Relaxed structures from a DFT study of ZrB2 (P6/mmm); AlB2-type structure, in shear on (10-11) along [-12-10]

They can include metastable forms, forms that only their symmetry keeps from distorting, and reference structures, such as a clean host or a free molecule. Many lattices were held, and may come from another functional.

The crystal (ZrB2), relaxed in r2SCAN with its shear strain held at 1.4% and its other strains free:
{"group": "P-1", "cell": {"a": 3.153, "b": 3.168, "c": 3.552, "alpha": 89.51, "beta": 89.76, "gamma": 60.48}, "sites": [["B", "2i", 0.3333, 0.3338, 0.5], ["Zr", "1a", 0, 0, 0]]}

The crystal (ZrB2), relaxed in r2SCAN with its shear strain held at 3.5% and its other strains free:
{"group": "P-1", "cell": {"a": 3.132, "b": 3.168, "c": 3.554, "alpha": 88.76, "beta": 89.44, "gamma": 61.2}, "sites": [["B", "2i", 0.3332, 0.3344, 0.4998], ["Zr", "1a", 0, 0, 0]]}

The crystal (ZrB2), relaxed in r2SCAN with its shear strain held at 7% and its other strains free:
{"group": "P-1", "cell": {"a": 3.099, "b": 3.17, "c": 3.561, "alpha": 87.53, "beta": 89.03, "gamma": 62.44}, "sites": [["B", "2i", 0.3328, 0.3356, 0.4993], ["Zr", "1a", 0, 0, 0]]}

The crystal (ZrB2), relaxed in r2SCAN with its shear strain held at 10.5% and its other strains free:
{"group": "P-1", "cell": {"a": 3.071, "b": 3.172, "c": 3.577, "alpha": 86.29, "beta": 88.75, "gamma": 63.7}, "sites": [["B", "2i", 0.3321, 0.3368, 0.4985], ["Zr", "1a", 0, 0, 0]]}

The crystal (ZrB2), relaxed in r2SCAN with its shear strain held at 14% and its other strains free:
{"group": "P-1", "cell": {"a": 3.046, "b": 3.177, "c": 3.598, "alpha": 85.06, "beta": 88.63, "gamma": 64.98}, "sites": [["B", "2i", 0.3309, 0.3383, 0.4977], ["Zr", "1a", 0, 0, 0]]}

The crystal (ZrB2), relaxed in r2SCAN with its shear strain held at 17.5% and its other strains free:
{"group": "P-1", "cell": {"a": 3.025, "b": 3.183, "c": 3.622, "alpha": 83.84, "beta": 88.68, "gamma": 66.28}, "sites": [["B", "2i", 0.3293, 0.3399, 0.4967], ["Zr", "1a", 0, 0, 0]]}

The crystal (ZrB2), relaxed in r2SCAN with its shear strain held at 21% and its other strains free:
{"group": "P-1", "cell": {"a": 3.008, "b": 3.191, "c": 3.648, "alpha": 82.64, "beta": 88.91, "gamma": 67.61}, "sites": [["B", "2i", 0.3274, 0.342, 0.4955], ["Zr", "1a", 0, 0, 0]]}

The crystal (ZrB2), relaxed in r2SCAN with its shear strain held at 24.5% and its other strains free:
{"group": "P-1", "cell": {"a": 2.997, "b": 3.199, "c": 3.677, "alpha": 81.48, "beta": 89.31, "gamma": 68.97}, "sites": [["B", "2i", 0.3254, 0.3439, 0.4944], ["Zr", "1a", 0, 0, 0]]}

The crystal (ZrB2), relaxed in r2SCAN with its shear strain held at 28% and its other strains free:
{"group": "P-1", "cell": {"a": 2.991, "b": 3.208, "c": 3.711, "alpha": 80.35, "beta": 89.87, "gamma": 70.37}, "sites": [["B", "2i", 0.3236, 0.3455, 0.4934], ["Zr", "1a", 0, 0, 0]]}

The crystal (ZrB2), relaxed in r2SCAN with its shear strain held at 31.5% and its other strains free:
{"group": "P-1", "cell": {"a": 2.991, "b": 3.217, "c": 3.747, "alpha": 100.8, "beta": 90.58, "gamma": 108.23}, "sites": [["B", "2i", 0.3223, 0.654, 0.4921], ["Zr", "1a", 0, 0, 0]]}

The crystal (ZrB2), relaxed in r2SCAN with its shear strain held at 32.37% and its other strains free:
{"group": "P-1", "cell": {"a": 2.99, "b": 3.217, "c": 3.756, "alpha": 101.08, "beta": 90.78, "gamma": 107.86}, "sites": [["B", "2i", 0.3225, 0.6545, 0.4915], ["Zr", "1a", 0, 0, 0]]}

The crystal (ZrB2), relaxed in r2SCAN with its shear strain held at 29.75% and its other strains free:
{"group": "P-1", "cell": {"a": 2.99, "b": 3.212, "c": 3.728, "alpha": 100.24, "beta": 90.2, "gamma": 108.93}, "sites": [["B", "2i", 0.323, 0.6544, 0.4927], ["Zr", "1a", 0, 0, 0]]}

The crystal (ZrB2), relaxed in r2SCAN with its shear strain held at 30.63% and its other strains free:
{"group": "P-1", "cell": {"a": 2.99, "b": 3.213, "c": 3.74, "alpha": 100.51, "beta": 90.39, "gamma": 108.56}, "sites": [["B", "2i", 0.3231, 0.6545, 0.4921], ["Zr", "1a", 0, 0, 0]]}

The crystal (ZrB2), relaxed in r2SCAN with its shear strain held at 29.75% and its other strains free:
{"group": "P-1", "cell": {"a": 3.121, "b": 3.426, "c": 3.504, "alpha": 93.41, "beta": 101.07, "gamma": 105.76}, "sites": [["B", "2i", 0.2786, 0.5689, 0.5517], ["Zr", "1a", 0, 0, 0]]}

The crystal (ZrB2), relaxed in r2SCAN with its shear strain held at 28.88% and its other strains free:
{"group": "P-1", "cell": {"a": 2.991, "b": 3.21, "c": 3.719, "alpha": 99.96, "beta": 90.03, "gamma": 109.28}, "sites": [["B", "2i", 0.3234, 0.6546, 0.493], ["Zr", "1a", 0, 0, 0]]}

The crystal (ZrB2), relaxed in r2SCAN with its shear strain held at 29.32% and its other strains free:
{"group": "P-1", "cell": {"a": 2.99, "b": 3.209, "c": 3.726, "alpha": 100.09, "beta": 90.12, "gamma": 109.09}, "sites": [["B", "2i", 0.3236, 0.6548, 0.4927], ["Zr", "1a", 0, 0, 0]]}

The crystal (ZrB2), relaxed in r2SCAN with its shear strain held at 29.32% and its other strains free:
{"group": "P-1", "cell": {"a": 3.005, "b": 3.149, "c": 3.753, "alpha": 100.63, "beta": 90.04, "gamma": 108.86}, "sites": [["B", "2i", 0.3476, 0.6795, 0.4818], ["Zr", "1a", 0, 0, 0]]}

The crystal (ZrB2), relaxed in r2SCAN with its shear strain held at 28.88% and its other strains free:
{"group": "P-1", "cell": {"a": 2.995, "b": 3.161, "c": 3.749, "alpha": 79.6, "beta": 89.91, "gamma": 70.84}, "sites": [["B", "2i", 0.34, 0.3271, 0.4852], ["Zr", "1a", 0, 0, 0]]}

The crystal (ZrB2), relaxed in r2SCAN with its shear strain held at 26.87% and its other strains free:
{"group": "P-1", "cell": {"a": 2.993, "b": 3.205, "c": 3.699, "alpha": 80.7, "beta": 89.67, "gamma": 69.92}, "sites": [["B", "2i", 0.3244, 0.3447, 0.4937], ["Zr", "1a", 0, 0, 0]]}

The crystal (ZrB2), relaxed in PBEsol with its shear strain held at 1.4% and its other strains free:
{"group": "P-1", "cell": {"a": 3.141, "b": 3.155, "c": 3.508, "alpha": 89.51, "beta": 89.76, "gamma": 60.48}, "sites": [["B", "2i", 0.3333, 0.3336, 0.5], ["Zr", "1a", 0, 0, 0]]}

The crystal (ZrB2), relaxed in PBEsol with its shear strain held at 3.5% and its other strains free:
{"group": "P-1", "cell": {"a": 3.119, "b": 3.156, "c": 3.511, "alpha": 88.77, "beta": 89.45, "gamma": 61.21}, "sites": [["B", "2i", 0.3332, 0.3339, 0.4998], ["Zr", "1a", 0, 0, 0]]}

The crystal (ZrB2), relaxed in PBEsol with its shear strain held at 7% and its other strains free:
{"group": "P-1", "cell": {"a": 3.087, "b": 3.157, "c": 3.519, "alpha": 87.54, "beta": 89.04, "gamma": 62.46}, "sites": [["B", "2i", 0.3329, 0.3346, 0.499], ["Zr", "1a", 0, 0, 0]]}

The crystal (ZrB2), relaxed in PBEsol with its shear strain held at 10.5% and its other strains free:
{"group": "P-1", "cell": {"a": 3.057, "b": 3.158, "c": 3.533, "alpha": 86.32, "beta": 88.77, "gamma": 63.73}, "sites": [["B", "2i", 0.3323, 0.3353, 0.4981], ["Zr", "1a", 0, 0, 0]]}

The crystal (ZrB2), relaxed in PBEsol with its shear strain held at 14% and its other strains free:
{"group": "P-1", "cell": {"a": 3.031, "b": 3.161, "c": 3.554, "alpha": 85.1, "beta": 88.64, "gamma": 65.03}, "sites": [["B", "2i", 0.3315, 0.3361, 0.4968], ["Zr", "1a", 0, 0, 0]]}

The crystal (ZrB2), relaxed in PBEsol with its shear strain held at 17.5% and its other strains free:
{"group": "P-1", "cell": {"a": 3.009, "b": 3.163, "c": 3.579, "alpha": 83.87, "beta": 88.69, "gamma": 66.35}, "sites": [["B", "2i", 0.3306, 0.3365, 0.4953], ["Zr", "1a", 0, 0, 0]]}

The crystal (ZrB2), relaxed in PBEsol with its shear strain held at 21% and its other strains free:
{"group": "P-1", "cell": {"a": 2.992, "b": 3.163, "c": 3.613, "alpha": 82.65, "beta": 88.86, "gamma": 67.71}, "sites": [["B", "2i", 0.3298, 0.3365, 0.4934], ["Zr", "1a", 0, 0, 0]]}

The crystal (ZrB2), relaxed in PBEsol with its shear strain held at 24.5% and its other strains free:
{"group": "P-1", "cell": {"a": 2.977, "b": 3.162, "c": 3.648, "alpha": 81.43, "beta": 89.25, "gamma": 69.09}, "sites": [["B", "2i", 0.3299, 0.3355, 0.491], ["Zr", "1a", 0, 0, 0]]}

The crystal (ZrB2), relaxed in PBEsol with its shear strain held at 28% and its other strains free:
{"group": "P-1", "cell": {"a": 2.967, "b": 3.142, "c": 3.703, "alpha": 80.01, "beta": 89.62, "gamma": 70.49}, "sites": [["B", "2i", 0.3382, 0.3256, 0.4848], ["Zr", "1a", 0, 0, 0]]}

The crystal (ZrB2), relaxed in PBEsol with its shear strain held at 31.5% and its other strains free:
{"group": "P-1", "cell": {"a": 3.12, "b": 3.37, "c": 3.465, "alpha": 92.89, "beta": 101.73, "gamma": 105.43}, "sites": [["B", "2i", 0.2793, 0.5707, 0.553], ["Zr", "1a", 0, 0, 0]]}

The crystal (ZrB2), relaxed in PBEsol with its shear strain held at 29.75% and its other strains free:
{"group": "P-1", "cell": {"a": 2.972, "b": 3.134, "c": 3.723, "alpha": 79.32, "beta": 89.95, "gamma": 71.25}, "sites": [["B", "2i", 0.3464, 0.3184, 0.4804], ["Zr", "1a", 0, 0, 0]]}

The crystal (ZrB2), relaxed in PBEsol with its shear strain held at 28.88% and its other strains free:
{"group": "P-1", "cell": {"a": 2.968, "b": 3.139, "c": 3.714, "alpha": 79.67, "beta": 89.78, "gamma": 70.87}, "sites": [["B", "2i", 0.3413, 0.3228, 0.4831], ["Zr", "1a", 0, 0, 0]]}

The crystal (ZrB2), relaxed in PBEsol with its shear strain held at 26.47% and its other strains free:
{"group": "P-1", "cell": {"a": 2.972, "b": 3.15, "c": 3.679, "alpha": 80.63, "beta": 89.46, "gamma": 69.89}, "sites": [["B", "2i", 0.3347, 0.3298, 0.4877], ["Zr", "1a", 0, 0, 0]]}

The crystal (ZrB2), relaxed in RPBE with its shear strain held at 1.4% and its other strains free:
{"group": "P-1", "cell": {"a": 3.172, "b": 3.187, "c": 3.561, "alpha": 89.51, "beta": 89.76, "gamma": 60.48}, "sites": [["B", "2i", 0.3333, 0.3337, 0.5], ["Zr", "1a", 0, 0, 0]]}

The crystal (ZrB2), relaxed in RPBE with its shear strain held at 3.5% and its other strains free:
{"group": "P-1", "cell": {"a": 3.151, "b": 3.188, "c": 3.563, "alpha": 88.76, "beta": 89.45, "gamma": 61.2}, "sites": [["B", "2i", 0.3332, 0.3342, 0.4998], ["Zr", "1a", 0, 0, 0]]}

The crystal (ZrB2), relaxed in RPBE with its shear strain held at 7% and its other strains free:
{"group": "P-1", "cell": {"a": 3.118, "b": 3.189, "c": 3.572, "alpha": 87.52, "beta": 89.03, "gamma": 62.44}, "sites": [["B", "2i", 0.3329, 0.3351, 0.4992], ["Zr", "1a", 0, 0, 0]]}

The crystal (ZrB2), relaxed in RPBE with its shear strain held at 10.5% and its other strains free:
{"group": "P-1", "cell": {"a": 3.089, "b": 3.191, "c": 3.587, "alpha": 86.28, "beta": 88.77, "gamma": 63.7}, "sites": [["B", "2i", 0.3322, 0.3361, 0.4984], ["Zr", "1a", 0, 0, 0]]}

The crystal (ZrB2), relaxed in RPBE with its shear strain held at 14% and its other strains free:
{"group": "P-1", "cell": {"a": 3.064, "b": 3.195, "c": 3.608, "alpha": 85.05, "beta": 88.65, "gamma": 64.98}, "sites": [["B", "2i", 0.3312, 0.3373, 0.4973], ["Zr", "1a", 0, 0, 0]]}

The crystal (ZrB2), relaxed in RPBE with its shear strain held at 17.5% and its other strains free:
{"group": "P-1", "cell": {"a": 3.043, "b": 3.2, "c": 3.633, "alpha": 83.82, "beta": 88.7, "gamma": 66.29}, "sites": [["B", "2i", 0.3298, 0.3385, 0.4962], ["Zr", "1a", 0, 0, 0]]}

The crystal (ZrB2), relaxed in RPBE with its shear strain held at 21% and its other strains free:
{"group": "P-1", "cell": {"a": 3.026, "b": 3.205, "c": 3.664, "alpha": 82.61, "beta": 88.91, "gamma": 67.62}, "sites": [["B", "2i", 0.3283, 0.3397, 0.4948], ["Zr", "1a", 0, 0, 0]]}

The crystal (ZrB2), relaxed in RPBE with its shear strain held at 24.5% and its other strains free:
{"group": "P-1", "cell": {"a": 3.014, "b": 3.21, "c": 3.697, "alpha": 81.41, "beta": 89.32, "gamma": 68.98}, "sites": [["B", "2i", 0.3269, 0.3406, 0.4933], ["Zr", "1a", 0, 0, 0]]}

The crystal (ZrB2), relaxed in RPBE with its shear strain held at 28% and its other strains free:
{"group": "P-1", "cell": {"a": 3.006, "b": 3.186, "c": 3.753, "alpha": 79.98, "beta": 89.77, "gamma": 70.41}, "sites": [["B", "2i", 0.3355, 0.3302, 0.4873], ["Zr", "1a", 0, 0, 0]]}

The crystal (ZrB2), relaxed in RPBE with its shear strain held at 31.5% and its other strains free:
{"group": "P-1", "cell": {"a": 3.147, "b": 3.444, "c": 3.512, "alpha": 93.48, "beta": 101.67, "gamma": 105.16}, "sites": [["B", "2i", 0.2783, 0.5676, 0.5537], ["Zr", "1a", 0, 0, 0]]}

The crystal (ZrB2), relaxed in RPBE with its shear strain held at 29.75% and its other strains free:
{"group": "P-1", "cell": {"a": 3.147, "b": 3.418, "c": 3.524, "alpha": 93.21, "beta": 101.01, "gamma": 105.94}, "sites": [["B", "2i", 0.2795, 0.5719, 0.5506], ["Zr", "1a", 0, 0, 0]]}

The crystal (ZrB2), relaxed in RPBE with its shear strain held at 28.88% and its other strains free:
{"group": "P-1", "cell": {"a": 3.009, "b": 3.177, "c": 3.769, "alpha": 79.59, "beta": 89.96, "gamma": 70.8}, "sites": [["B", "2i", 0.3406, 0.3251, 0.4847], ["Zr", "1a", 0, 0, 0]]}

The crystal (ZrB2), relaxed in RPBE with its shear strain held at 26.73% and its other strains free:
{"group": "P-1", "cell": {"a": 3.009, "b": 3.194, "c": 3.734, "alpha": 80.49, "beta": 89.64, "gamma": 69.9}, "sites": [["B", "2i", 0.3326, 0.3338, 0.4897], ["Zr", "1a", 0, 0, 0]]}

The crystal (ZrB2), relaxed in RPBE with its shear strain held at 27.4% and its other strains free:
{"group": "P-1", "cell": {"a": 3.009, "b": 3.191, "c": 3.743, "alpha": 80.23, "beta": 89.72, "gamma": 70.18}, "sites": [["B", "2i", 0.3341, 0.332, 0.4886], ["Zr", "1a", 0, 0, 0]]}
